Relaxed point defects in LuGaO3 (Pnma)

Each is one defect in a periodic cell, named by the atoms that it adds and removes. Nearby atoms may have rearranged, and its site needn't be the most stable one. Unless it was free, the lattice is the bulk crystal's, which may come from another functional.

O in place of one Ga atom (Ga15Lu16O49, charge +1, atomic moments summing to 1.8 μB), loosely relaxed in r2SCAN:
80
Lattice="0 0 10.3525 -5.4981 -7.4937 5.1762 5.4981 -7.4937 5.1762" pbc="T T T"
O 0.286 -2.077 3.325
O 1.667 -4.202 3.596
O -1.112 -4.262 4.153
Lu 0.417 -5.57 5.081
Ga -2.734 -3.774 5.177
Lu -0.417 -1.794 5.332
O -3.009 -5.658 5.806
O 2.559 -5.649 5.824
O 1.064 -3.323 6.135
O 1.158 -7.954 6.18
O -4.737 -7.914 6.183
O 3.975 -8.004 6.741
O -1.687 -7.907 6.746
O -1.663 -3.315 6.755
O 5.303 -7.698 7.243
O -0.223 -5.634 7.172
Lu 2.344 -9.413 7.716
Lu -3.174 -9.253 7.739
Ga 0.009 -3.769 7.719
Ga 0.037 -7.488 7.761
Lu -2.365 -5.657 7.898
Lu 3.178 -5.637 7.972
O 0.215 -9.372 8.331
O 0.212 -1.869 8.293
O 1.675 -11.677 8.747
O 1.691 -7.083 8.742
O 1.694 -4.154 8.749
O -3.679 -7.115 8.774
O -1.068 -11.688 9.346
O -1.004 -7.085 9.379
O -1.058 -4.146 9.363
O 4.324 -7.072 9.451
O -2.496 -9.399 9.788
O 2.956 -9.396 9.793
Lu 0.381 -13.09 10.228
Lu 0.394 -5.61 10.203
Lu -0.441 -2.039 10.323
Ga -2.726 -11.263 10.365
Lu -0.369 -9.375 10.425
Ga -2.704 -7.495 10.362
Ga 2.725 -7.491 10.381
O -2.974 -5.611 10.935
O 2.473 -5.589 10.949
O 1.076 -10.8 11.348
O 1.074 -7.957 11.35
O -4.41 -7.916 11.367
O 1.065 -3.259 11.361
O -1.69 -3.299 11.937
O -1.655 -10.782 11.953
O -1.685 -7.931 11.979
O 3.784 -7.913 12.004
O -0.297 -12.938 12.294
O -0.252 -5.628 12.279
Lu -3.151 -9.377 12.834
Lu 2.365 -9.391 12.8
Ga 0.012 -7.481 12.916
Ga -0.015 -3.819 12.903
Ga 0.005 -11.156 12.993
Lu -2.384 -5.619 13.005
Lu 3.16 -5.589 12.994
O 0.248 -9.337 13.583
O 1.674 -11.694 13.926
O 1.659 -6.977 13.898
O -3.825 -7.047 13.993
O -0.999 -7.027 14.525
O 4.415 -7.027 14.528
O -1.063 -11.655 14.576
O 2.95 -9.342 14.92
O -2.562 -9.307 14.959
Lu 0.393 -13.27 15.275
Ga 2.713 -7.456 15.408
Ga 2.684 -11.251 15.538
Ga -2.587 -7.413 15.451
Ga -2.758 -11.206 15.566
Lu -0.38 -9.377 15.676
O 1.089 -10.757 16.544
O -1.711 -10.761 17.158
O -0.212 -13.112 17.453
Ga -0.004 -14.954 18.112
Ga -0.012 -11.263 18.078

O in place of one Ga atom (Ga15Lu16O49, charge -1), loosely relaxed in r2SCAN:
80
Lattice="0 0 10.3525 -5.4981 -7.4937 5.1762 5.4981 -7.4937 5.1762" pbc="T T T"
O 0.214 -1.97 3.034
O 1.706 -4.216 3.591
O -1.057 -4.187 4.177
Lu 0.388 -5.585 5.138
Lu -0.355 -1.774 5.053
Ga 2.757 -3.796 5.222
Ga -2.707 -3.723 5.21
O -2.949 -5.581 5.72
O 2.501 -5.616 5.811
O 0.953 -7.871 6.14
O -4.544 -7.631 6.077
O 1.026 -3.304 6.17
O 3.623 -7.925 6.738
O -1.786 -7.879 6.793
O -1.676 -3.271 6.79
O -4.841 -6.757 7.241
O -0.275 -5.631 7.209
Lu 2.349 -9.374 7.691
Lu -3.192 -9.303 7.82
Ga -0.014 -7.489 7.784
Ga -0.056 -3.719 7.796
Ga -0.035 -0.089 7.799
Lu 3.229 -5.858 7.904
Lu -2.418 -5.729 7.872
O 0.186 -9.37 8.316
O 0.225 -1.893 8.53
O 1.689 -11.621 8.726
O 1.7 -4.235 8.717
O 1.659 -7.104 8.787
O -3.618 -7.2 8.955
O -1.069 -11.65 9.317
O -1.16 -4.298 9.332
O -0.975 -7.152 9.455
O 4.371 -7.126 9.49
O 2.954 -9.379 9.788
O -2.52 -9.434 9.863
Lu 0.45 -13.049 9.986
Lu 0.396 -5.607 10.2
Ga 2.733 -3.751 10.33
Lu -0.369 -9.39 10.432
Ga 2.74 -7.492 10.422
Ga -2.656 -7.498 10.493
Lu -0.507 -1.78 10.703
O -2.986 -5.63 11.035
O 2.479 -5.607 10.986
O 1.062 -3.268 11.284
O 1.082 -10.795 11.369
O -4.444 -7.981 11.416
O 1.077 -7.979 11.388
O -1.711 -3.333 11.946
O -0.267 -13.113 12.05
O -1.628 -10.846 11.963
O -1.655 -8.006 12.029
O 3.77 -7.896 12.044
O -0.224 -5.631 12.302
Lu -3.184 -9.456 12.826
Lu 2.372 -9.365 12.825
Ga 0.054 -3.792 12.914
Ga 0 -11.197 12.98
Ga 0.014 -7.497 12.954
Lu 3.148 -5.642 13.045
Lu -2.324 -5.555 13.072
O 0.25 -9.379 13.612
O 1.603 -11.826 13.933
O -3.801 -7.03 13.915
O 1.66 -7.033 13.943
O -1.073 -11.813 14.494
O -1.038 -7.014 14.534
O 4.405 -7.023 14.538
O 2.965 -9.406 14.904
O -2.528 -9.336 14.916
Lu 0.399 -13.306 15.386
Ga 2.714 -11.279 15.515
Ga 2.684 -7.497 15.517
Ga -2.674 -7.435 15.461
Lu -0.415 -9.346 15.674
O 1.071 -10.745 16.497
O -1.705 -10.75 17.093
O -0.207 -13.116 17.532
Ga -0.029 -11.223 18.026

O in place of one Ga atom (Ga15Lu16O49, charge -3), loosely relaxed in r2SCAN:
80
Lattice="0 0 10.3525 -5.4981 -7.4937 5.1762 5.4981 -7.4937 5.1762" pbc="T T T"
Ga 0.05 -3.785 2.634
O 0.26 -2.05 3.269
O 1.698 -4.313 3.636
O -1.098 -4.243 4.219
Lu 0.433 -5.612 5.095
Lu -0.42 -1.826 5.199
O -3.065 -5.637 5.775
O 2.606 -5.592 5.814
O -4.226 -8.033 5.904
O 0.948 -7.814 6.062
O 1.078 -3.292 6.141
O 4.75 -7.832 6.593
O -1.64 -7.881 6.736
O -1.686 -3.343 6.789
O 3.314 -7.738 6.928
O -0.217 -5.585 7.178
Lu -3.301 -9.126 7.663
Ga 0.025 -3.725 7.732
Lu 2.355 -9.494 7.776
Ga 0.01 -7.477 7.759
Lu -2.345 -5.599 7.853
Lu 3.212 -5.702 7.979
O 0.232 -9.36 8.342
O 0.24 -1.851 8.304
O 1.764 -11.591 8.68
O -3.633 -7.086 8.735
O 1.609 -7.032 8.82
O 1.705 -4.182 8.764
O -0.965 -11.744 9.421
O -1.015 -7.033 9.374
O -1.031 -4.147 9.369
O 4.291 -7.115 9.481
O -2.473 -9.39 9.735
O 2.914 -9.404 9.844
Lu 0.415 -5.584 10.226
Ga -2.698 -11.248 10.337
Ga -2.685 -7.483 10.338
Ga 2.686 -11.294 10.382
Lu -0.361 -9.398 10.431
Ga 2.717 -7.49 10.423
Lu -0.292 -1.976 10.414
Lu 0.228 -13.537 10.698
O -2.976 -5.605 10.944
O 2.487 -5.603 10.995
O -4.426 -7.927 11.264
O 1.097 -10.724 11.421
O 1.061 -7.954 11.376
O 1.105 -3.34 11.356
O -1.654 -10.727 11.95
O -1.641 -7.947 11.923
O -1.64 -3.289 11.946
O 3.792 -7.938 12.01
O -0.233 -5.613 12.309
O -0.179 -12.953 12.656
Lu -3.147 -9.338 12.783
Lu 2.382 -9.389 12.85
Ga 0.006 -7.484 12.939
Ga -0.024 -11.132 13.007
Lu -2.357 -5.578 13.026
Lu 3.193 -5.609 13.046
O 0.263 -9.322 13.633
O -3.752 -7.083 13.778
O 1.751 -11.619 13.948
O 1.676 -7.027 13.894
O 4.375 -7.027 14.448
O -1.07 -6.973 14.48
O -1.032 -11.632 14.667
O -2.428 -9.388 14.828
O 3.026 -9.337 14.963
Lu 0.403 -13.314 15.111
Ga -2.669 -7.492 15.409
Ga 2.673 -7.502 15.463
Ga -2.714 -11.22 15.577
Ga 2.738 -11.228 15.561
Lu -0.403 -9.404 15.732
O 1.13 -10.704 16.579
O -1.714 -10.746 17.213
O -0.216 -13.101 17.366
Ga 0.024 -14.923 18.055
Ga 0.018 -11.318 18.133

O in place of one Ga atom (Ga15Lu16O49, charge -5), loosely relaxed in r2SCAN:
80
Lattice="0 0 10.3525 -5.4981 -7.4937 5.1762 5.4981 -7.4937 5.1762" pbc="T T T"
O 0.153 -1.981 3.155
O 1.707 -4.229 3.604
O -1.134 -4.133 4.159
Lu 0.41 -5.564 5.034
Lu -0.435 -1.842 5.197
Ga 2.579 -7.594 5.308
O 0.621 -7.663 5.633
O -3.042 -5.651 5.824
O 2.555 -5.571 5.753
O -4.232 -7.966 5.956
O 1.086 -3.268 6.12
O 4.276 -7.546 6.3
O -1.645 -7.869 6.796
O -1.638 -3.375 6.785
O 2.194 -7.9 7.241
O -0.104 -5.611 7.166
Lu -3.277 -9.135 7.643
Ga 0.283 -7.52 7.701
Lu 3.211 -6.102 7.835
Ga 0.102 -3.741 7.752
Lu 2.593 -9.764 7.901
Lu -2.226 -5.69 7.878
O 0.277 -1.883 8.341
O 0.32 -9.401 8.358
O 1.742 -11.7 8.739
O -3.632 -7.115 8.73
O 1.829 -4.17 8.709
O 1.534 -6.825 9.151
O -1.039 -4.183 9.295
O -0.968 -11.742 9.426
O -0.975 -7.051 9.386
O 4.295 -7.175 9.491
O -2.458 -9.384 9.706
O 2.878 -9.405 9.97
Ga -2.648 -7.495 10.321
Lu 0.391 -5.478 10.289
Ga -2.688 -11.221 10.361
Lu -0.326 -9.342 10.423
Ga 2.674 -11.335 10.452
Ga 2.711 -7.426 10.519
Lu -0.341 -1.762 10.455
Lu 0.188 -13.525 10.69
O -2.955 -5.616 10.895
O 2.511 -5.553 11.131
O -4.403 -7.951 11.232
O 1.107 -3.274 11.287
O 1.075 -10.759 11.425
O 1.092 -8.003 11.48
O -1.544 -3.352 11.82
O -1.61 -10.651 11.904
O -1.628 -7.919 11.928
O 3.86 -7.984 11.984
O -0.188 -5.608 12.367
O -0.214 -12.963 12.703
Lu 2.398 -9.4 12.833
Lu -3.119 -9.343 12.834
Ga -5.405 -7.412 12.822
Ga 0.102 -3.766 12.929
Ga -0.065 -11.141 13.013
Ga 0.051 -7.494 13.015
Lu -2.357 -5.622 12.977
Lu 3.263 -5.601 13.15
O 0.266 -9.339 13.654
O -3.694 -7.141 13.744
O 1.771 -11.661 13.906
O 1.78 -7.037 13.871
O 4.549 -7.006 14.304
O -1.165 -6.856 14.395
O -0.932 -11.575 14.75
O -2.397 -9.368 14.863
O 3.004 -9.353 14.927
Lu 0.422 -13.317 15.071
Ga -2.642 -7.488 15.445
Ga 2.751 -11.232 15.489
Ga -2.68 -11.261 15.551
Lu -0.396 -9.478 15.77
O 1.226 -10.694 16.614
O -1.697 -10.73 17.239
O -0.167 -13.066 17.298
Ga 0.041 -11.311 18.137

O in place of one Ga atom (Ga15Lu16O49, charge +2, atomic moments summing to 0.8 μB), loosely relaxed in r2SCAN:
80
Lattice="0 0 10.3525 -5.4981 -7.4937 5.1762 5.4981 -7.4937 5.1762" pbc="T T T"
O 0.25 -2.011 3.306
O 1.675 -4.184 3.581
O -1.101 -4.231 4.157
Lu 0.414 -5.562 5.068
Ga -2.734 -3.771 5.177
Ga 2.768 -3.773 5.168
Lu -0.395 -1.853 5.362
O -3.006 -5.659 5.799
O 2.547 -5.656 5.789
O 1.073 -3.34 6.144
O 1.163 -7.972 6.18
O -4.761 -7.909 6.259
O 3.98 -7.974 6.803
O -1.696 -7.913 6.754
O -1.67 -3.324 6.759
O -0.212 -5.641 7.167
O 5.292 -7.705 7.303
Lu 2.333 -9.431 7.698
Lu -3.181 -9.268 7.749
Ga 0.003 -3.778 7.724
Ga 0.034 -7.494 7.76
Lu -2.365 -5.662 7.889
Lu 3.125 -5.578 7.913
O 0.212 -9.376 8.332
O 0.206 -1.872 8.272
O 1.685 -11.66 8.743
O 1.703 -7.082 8.733
O -3.705 -7.094 8.799
O 1.684 -4.138 8.759
O -1.066 -11.684 9.341
O -1.004 -7.083 9.379
O -1.052 -4.142 9.361
O 4.301 -6.97 9.469
O -2.508 -9.398 9.798
O 2.984 -9.379 9.767
Lu 0.387 -13.086 10.215
Lu 0.386 -5.607 10.206
Lu -0.423 -2.015 10.31
Lu -0.383 -9.394 10.426
Ga 2.647 -7.556 10.385
Ga -2.698 -7.495 10.367
O 2.537 -5.628 10.898
O -2.943 -5.602 10.953
O 1.074 -10.81 11.347
O 1.077 -3.268 11.349
O 1.055 -7.982 11.352
O -4.422 -7.907 11.353
O -1.67 -3.279 11.924
O -1.67 -10.826 11.962
O -1.688 -7.936 11.983
O 3.786 -7.927 11.962
O -0.316 -12.974 12.281
O -0.231 -5.62 12.285
Lu -3.15 -9.376 12.832
Lu 2.363 -9.401 12.817
Ga 0.005 -7.49 12.918
Ga -0.006 -3.792 12.906
Ga 0.008 -11.169 12.995
Lu -2.367 -5.617 13.023
Lu 3.155 -5.587 12.994
O 0.242 -9.346 13.583
O 1.687 -11.69 13.928
O 1.661 -6.991 13.877
O -3.836 -7.047 14.004
O -1 -7.016 14.522
O 4.415 -7.046 14.532
O -1.056 -11.664 14.573
O 2.963 -9.344 14.929
O -2.559 -9.305 14.952
Lu 0.468 -13.192 15.332
Ga 2.696 -7.467 15.393
Ga 2.714 -11.245 15.536
Ga -2.58 -7.416 15.455
Ga -2.743 -11.196 15.556
Lu -0.379 -9.384 15.679
O 1.082 -10.796 16.524
O -1.712 -10.774 17.156
O -0.21 -13.115 17.471
Ga -0.007 -14.961 18.105
Ga -0.016 -11.258 18.078

O in place of one Ga atom (Ga15Lu16O49, charge -2, atomic moments summing to 0.9 μB), loosely relaxed in r2SCAN:
80
Lattice="0 0 10.3525 -5.4981 -7.4937 5.1762 5.4981 -7.4937 5.1762" pbc="T T T"
O 0.184 -1.988 3.056
O 1.686 -4.252 3.607
O -1.062 -4.196 4.175
Lu 0.389 -5.593 5.134
Lu -0.385 -1.807 5.062
Ga 2.701 -7.485 5.179
Ga 2.757 -3.769 5.201
Ga -2.731 -3.735 5.187
O -2.912 -5.604 5.672
O 2.503 -5.594 5.833
O -4.312 -7.89 6.043
O 0.996 -7.872 6.163
O 1.022 -3.292 6.166
O -1.686 -7.897 6.769
O 3.648 -7.895 6.76
O -1.689 -3.305 6.78
O -0.27 -5.629 7.213
Lu 2.357 -9.37 7.667
Lu -3.26 -9.194 7.718
Ga -0.022 -7.494 7.794
Lu -2.448 -5.668 7.807
Ga -0.047 -3.724 7.793
Ga -0.032 -0.07 7.767
Lu 3.185 -5.89 7.941
O 0.206 -9.399 8.312
O 0.216 -1.9 8.501
O 1.665 -11.69 8.742
O 1.694 -4.26 8.721
O 1.634 -7.13 8.821
O -3.568 -7.185 8.882
O -1.049 -11.715 9.338
O -1.174 -4.307 9.315
O -0.941 -7.175 9.484
O 4.331 -7.165 9.523
O -2.514 -9.423 9.785
O 2.929 -9.402 9.775
Lu 0.478 -13.143 10.094
Lu 0.388 -5.583 10.204
Ga 2.744 -3.763 10.332
Lu -0.37 -9.386 10.414
Ga -2.642 -7.501 10.447
Ga -2.77 -3.779 10.351
Ga 2.714 -7.522 10.458
Lu -0.433 -1.728 10.712
O -2.994 -5.632 11.011
O 2.47 -5.624 10.996
O 1.043 -3.32 11.267
O 1.084 -10.791 11.381
O -4.456 -7.976 11.353
O 1.08 -8.014 11.428
O -1.65 -10.702 11.928
O -1.677 -7.954 12.028
O -1.707 -3.341 11.954
O -0.422 -12.886 12.057
O 3.756 -7.929 12.073
O -0.222 -5.644 12.305
O 0.547 -13.765 12.642
Lu -3.199 -9.401 12.812
Lu 2.372 -9.413 12.866
Ga 0.053 -3.804 12.915
Ga -0.065 -11.119 12.987
Ga 0.013 -7.501 12.968
Lu -2.327 -5.59 13.062
Lu 3.151 -5.64 13.059
O 0.251 -9.355 13.651
O 1.614 -11.737 13.93
O -3.792 -7.067 13.852
O 1.669 -7.03 13.962
O -1.082 -11.85 14.483
O -1.046 -7.025 14.536
O 4.44 -7.049 14.56
O -2.455 -9.399 14.862
O 2.981 -9.389 14.94
Lu 0.417 -13.353 15.298
Ga -2.698 -7.511 15.449
Lu -0.399 -9.347 15.732
O 1.087 -10.748 16.524
O -1.713 -10.763 17.107
O -0.232 -13.14 17.463
Ga -0.02 -11.272 18.049

O in place of one Ga atom (Ga15Lu16O49, charge -4, atomic moments summing to 0.9 μB), loosely relaxed in r2SCAN:
80
Lattice="0 0 10.3525 -5.4981 -7.4937 5.1762 5.4981 -7.4937 5.1762" pbc="T T T"
O 0.163 -2.008 3.183
O 1.71 -4.265 3.624
O -1.124 -4.195 4.181
Lu 0.441 -5.609 5.067
Lu -0.431 -1.818 5.193
Ga 2.677 -7.549 5.268
Ga -2.814 -3.835 5.258
O -3.056 -5.654 5.803
O 2.61 -5.579 5.8
O -4.256 -7.99 5.933
O 0.775 -7.701 5.895
O 1.088 -3.272 6.119
O 4.374 -7.658 6.227
O -1.656 -7.875 6.776
O -1.662 -3.352 6.782
O -0.175 -5.578 7.161
O 2.703 -7.811 7.28
Lu -3.315 -9.118 7.653
Ga 0.12 -7.478 7.75
Ga 0.06 -3.728 7.726
Lu 2.542 -9.75 7.862
Lu 3.201 -5.827 7.947
Lu -2.289 -5.65 7.865
O 0.347 -9.353 8.328
O 0.257 -1.864 8.311
O 1.74 -11.709 8.729
O -3.638 -7.108 8.729
O 1.768 -4.157 8.732
O 1.494 -6.875 9.023
O -1.031 -4.148 9.322
O -0.962 -11.709 9.41
O -1.017 -7.03 9.372
O 4.287 -7.134 9.501
O -2.457 -9.383 9.709
O 2.888 -9.412 9.924
Ga -2.686 -11.229 10.349
Ga -2.669 -7.496 10.328
Lu 0.382 -5.512 10.274
Lu -0.331 -9.373 10.415
Lu -0.311 -1.897 10.421
Ga 2.695 -7.463 10.452
Lu 0.203 -13.494 10.672
O -2.957 -5.617 10.916
O 2.489 -5.577 11.056
O -4.411 -7.937 11.241
O 1.112 -3.316 11.328
O 1.081 -10.753 11.421
O 1.084 -7.999 11.446
O -1.622 -10.683 11.925
O -1.623 -7.934 11.923
O -1.567 -3.386 11.861
O 3.825 -7.956 11.981
O -0.184 -5.633 12.364
O -0.195 -12.97 12.67
Lu 2.4 -9.384 12.84
Lu -3.129 -9.336 12.816
Ga -5.432 -7.412 12.831
Ga -0.035 -11.142 13.011
Ga 0.046 -7.503 12.989
Lu -2.331 -5.641 13.002
Ga 0.089 -3.791 12.966
Lu 3.226 -5.615 13.091
O 0.272 -9.337 13.661
O -3.7 -7.144 13.745
O 1.759 -11.652 13.919
O 1.74 -7.038 13.926
O 4.491 -6.964 14.308
O -1.106 -6.938 14.454
O -0.986 -11.607 14.7
O -2.413 -9.38 14.863
O 3.007 -9.357 14.945
Lu 0.411 -13.321 15.078
Ga -2.671 -7.493 15.434
Ga 2.744 -11.238 15.507
Ga -2.69 -11.239 15.571
Lu -0.392 -9.425 15.762
O 1.192 -10.696 16.594
O -1.696 -10.723 17.225
O -0.187 -13.069 17.302
Ga 0.032 -11.313 18.118

Lu in place of one O atom (Ga16Lu17O47, charge +1), loosely relaxed in r2SCAN:
80
Lattice="0 0 10.3525 -5.4981 -7.4937 5.1762 5.4981 -7.4937 5.1762" pbc="T T T"
Ga -0.069 -0.102 2.637
O 0.223 -1.952 3.261
O 1.816 -4.192 3.554
O -0.856 -4.278 4.24
Lu 0.873 -5.621 4.993
Lu -0.475 -2.139 5.31
Lu -1.716 -5.62 5.687
O 2.862 -5.62 5.744
O -4.605 -8.157 6.245
O 1.138 -7.8 6.153
O 1.139 -3.44 6.153
O 3.819 -7.996 6.771
O -1.67 -7.726 6.886
O -1.669 -3.515 6.886
O -0.178 -5.62 7.22
Lu -3.146 -9.301 7.638
Lu 2.321 -9.359 7.654
Ga 0.034 -7.468 7.82
Ga 0.034 -3.772 7.82
Lu 3.151 -5.62 7.905
O 1.663 -11.569 8.403
O 0.207 -9.317 8.358
Lu -2.309 -5.62 8.425
O 0.207 -1.924 8.357
O -3.859 -7.108 8.762
O 1.691 -7.049 8.781
O 1.691 -4.191 8.782
O -1.006 -11.655 9.293
O 4.361 -7.06 9.324
O -1.026 -7.056 9.501
O -1.025 -4.184 9.501
O -2.508 -9.354 9.714
O 2.901 -9.419 9.763
Ga 2.231 -11.178 10.218
Ga -2.623 -11.175 10.329
Lu 0.496 -5.62 10.312
Lu 0.19 -13.115 10.356
Lu -0.428 -9.176 10.444
Ga -2.892 -7.604 10.409
Ga 2.77 -7.523 10.36
Lu -0.427 -2.064 10.444
O -3.02 -5.62 10.782
O 2.613 -5.62 10.944
O -4.526 -8.099 11.236
O 0.893 -10.577 11.42
O 1.085 -7.846 11.363
O 1.085 -3.394 11.363
O -1.679 -10.739 11.948
O 3.819 -8.056 11.908
O -1.723 -7.887 11.973
O -1.723 -3.354 11.973
O -0.23 -5.62 12.344
O -0.178 -13.114 12.439
Lu -3.177 -9.375 12.83
Lu 2.352 -9.433 12.814
Ga 5.46 -7.543 12.824
Lu -2.402 -5.621 12.873
Ga -0.069 -11.139 12.99
Ga 0.043 -7.457 12.962
Lu 3.223 -5.62 13.005
Ga 0.043 -3.783 12.963
O 0.222 -9.289 13.613
O -3.836 -7.165 13.579
O 1.639 -11.626 13.937
O 1.817 -7.049 13.906
O -1.136 -11.674 14.501
O 4.491 -7.08 14.469
O -0.856 -6.962 14.592
O 2.991 -9.381 14.89
O -2.598 -9.316 14.94
Lu 0.296 -13.114 15.315
Ga -3.267 -7.556 15.395
Ga -2.728 -11.211 15.536
Ga 2.875 -7.56 15.505
Ga 2.606 -11.13 15.586
Lu -0.476 -9.102 15.663
O 0.972 -10.635 16.412
O -1.679 -10.679 17.085
O -0.24 -13.114 17.386
Ga -0.038 -11.191 18.001

Lu in place of one O atom (Ga16Lu17O47, charge +3), loosely relaxed in r2SCAN:
80
Lattice="0 0 10.3525 -5.4981 -7.4937 5.1762 5.4981 -7.4937 5.1762" pbc="T T T"
O 0.215 -1.928 3.209
O 1.777 -4.177 3.537
O -1.025 -4.25 4.208
Lu 0.883 -5.621 4.883
Lu -0.411 -1.996 5.28
Lu -1.578 -5.62 5.71
O 2.771 -5.62 5.765
O 1.083 -7.816 6.137
O 1.083 -3.424 6.137
O -4.543 -8.04 6.189
O -1.78 -7.706 6.723
O -1.78 -3.534 6.723
O 3.839 -7.982 6.764
O -0.203 -5.62 7.3
Lu 2.334 -9.312 7.623
Lu -3.161 -9.342 7.671
Ga -0.031 -0.044 7.716
Ga 0.036 -7.474 7.809
Ga 5.453 -7.529 7.784
Ga 0.036 -3.766 7.809
Lu 3.161 -5.62 7.911
O 0.196 -9.32 8.345
O 0.196 -1.92 8.345
Lu -2.386 -5.62 8.398
O 1.629 -11.681 8.667
O -3.873 -7.128 8.786
O 1.695 -7.055 8.765
O 1.695 -4.184 8.766
O -1.036 -11.669 9.314
O 4.396 -7.062 9.344
O -1.056 -7.091 9.444
O -1.055 -4.149 9.444
O -2.53 -9.37 9.748
O 2.959 -9.352 9.713
Lu 0.317 -13.114 10.254
Ga -2.626 -11.2 10.342
Ga 2.405 -11.034 10.26
Lu 0.455 -5.62 10.285
Lu -0.422 -9.239 10.446
Ga -2.853 -7.591 10.407
Ga 2.763 -7.496 10.36
Lu -0.422 -2.003 10.446
O -2.992 -5.62 10.776
O 2.581 -5.62 10.939
O -4.464 -8.036 11.341
O 1.074 -7.888 11.348
O 1.074 -3.352 11.349
O 0.955 -10.694 11.365
O -1.659 -10.753 11.94
O 3.825 -8.03 11.917
O -1.742 -7.882 11.993
O -1.741 -3.359 11.993
O -0.178 -13.114 12.372
O -0.225 -5.62 12.361
Lu -3.164 -9.422 12.8
Lu 2.337 -9.393 12.848
Ga -0.005 -7.483 12.929
Lu -2.409 -5.621 12.884
Ga -0.005 -3.757 12.929
Ga -0.045 -11.205 12.96
Lu 3.225 -5.62 12.992
O 0.215 -9.312 13.561
O -3.868 -7.054 13.843
O 1.778 -7.064 13.889
O 1.625 -11.605 13.962
O -1.102 -11.671 14.521
O 4.462 -7.065 14.491
O -1.025 -6.991 14.561
O -2.539 -9.382 14.89
O 2.968 -9.364 14.924
Lu 0.303 -13.114 15.379
Ga -3.094 -7.701 15.437
Ga -2.735 -11.238 15.537
Ga 2.872 -7.535 15.518
Ga 2.646 -11.144 15.583
Lu -0.411 -9.244 15.632
O 1.034 -10.698 16.517
O -1.673 -10.705 17.093
O -0.198 -13.114 17.461
Ga -0.031 -11.196 18.069

Lu in place of one O atom (Ga16Lu17O47, charge +5), loosely relaxed in r2SCAN:
80
Lattice="0 0 10.3525 -5.4981 -7.4937 5.1762 5.4981 -7.4937 5.1762" pbc="T T T"
Ga -0.059 -3.718 2.569
O 0.371 -1.832 3.216
O 1.601 -4.267 3.439
O -1.099 -4.124 4.192
Lu 0.378 -5.594 5.072
Ga 2.658 -3.73 5.064
Ga -2.805 -7.51 5.211
Lu -0.487 -1.981 5.28
O -3.004 -5.575 5.589
O 2.52 -5.644 5.574
O 0.993 -3.427 6.083
O -4.431 -8 6.232
O 1.031 -7.882 6.178
O 3.702 -7.915 6.826
O -1.758 -3.369 6.81
O -1.816 -7.82 6.885
O -0.168 -5.605 7.204
Lu -3.115 -9.609 7.403
Lu 2.282 -9.38 7.631
Ga 5.346 -7.527 7.597
Lu 3.076 -5.544 7.625
Lu -2.3 -5.44 7.641
Ga -0.008 -3.718 7.742
Ga -0.053 -11.166 7.84
Ga -0.035 -7.469 7.772
Ga -0.032 -0.1 7.797
O 0.151 -9.282 8.372
O 0.181 -1.951 8.4
O 1.711 -4.12 8.667
O 1.599 -11.529 8.785
O 1.712 -6.973 8.755
O -1.128 -11.661 9.343
O -1.306 -6.924 9.297
O -1.097 -4.22 9.406
O -2.577 -9.444 9.534
O 2.956 -9.291 9.707
Lu -3.588 -7.65 9.804
Lu 0.296 -13.159 10.127
Lu 0.669 -5.432 10.084
Ga 2.631 -11.128 10.365
Ga 2.58 -7.552 10.407
Lu -0.462 -1.937 10.432
Lu -0.5 -9.462 10.465
O 2.753 -5.648 10.879
Ga -1.533 -6.494 11.037
O -3.172 -5.701 11.125
O 1.056 -3.432 11.244
O 0.92 -7.874 11.283
O 1.075 -10.739 11.407
O -4.448 -8.227 11.519
O -1.752 -10.845 11.858
O -1.644 -8.073 11.949
O 3.788 -7.949 11.886
O -1.704 -3.305 11.962
O -0.269 -13.154 12.214
O -0.375 -5.67 12.207
Ga 0.023 -11.332 12.899
Lu -3.14 -9.433 12.881
Lu 2.345 -9.319 12.872
Ga -0.009 -7.604 13.018
Lu 3.129 -5.712 13.085
Lu -2.485 -5.525 13.393
O 0.228 -9.466 13.564
O 1.66 -7.163 13.865
O 1.6 -12.018 14.031
O -3.855 -7.122 13.973
O -1.186 -11.715 14.327
O -0.175 -14.591 14.597
O 4.384 -7.207 14.575
O -1.076 -7.056 14.552
O -2.52 -9.351 15.018
O 2.886 -9.444 14.961
Ga -2.678 -11.221 15.404
Ga 2.691 -11.294 15.535
Ga 2.688 -7.549 15.507
Lu -0.359 -9.28 15.621
Lu 0.043 -12.744 15.708
O 1.028 -10.802 16.524
O -1.547 -10.909 16.964
O -0.197 -13.169 17.782
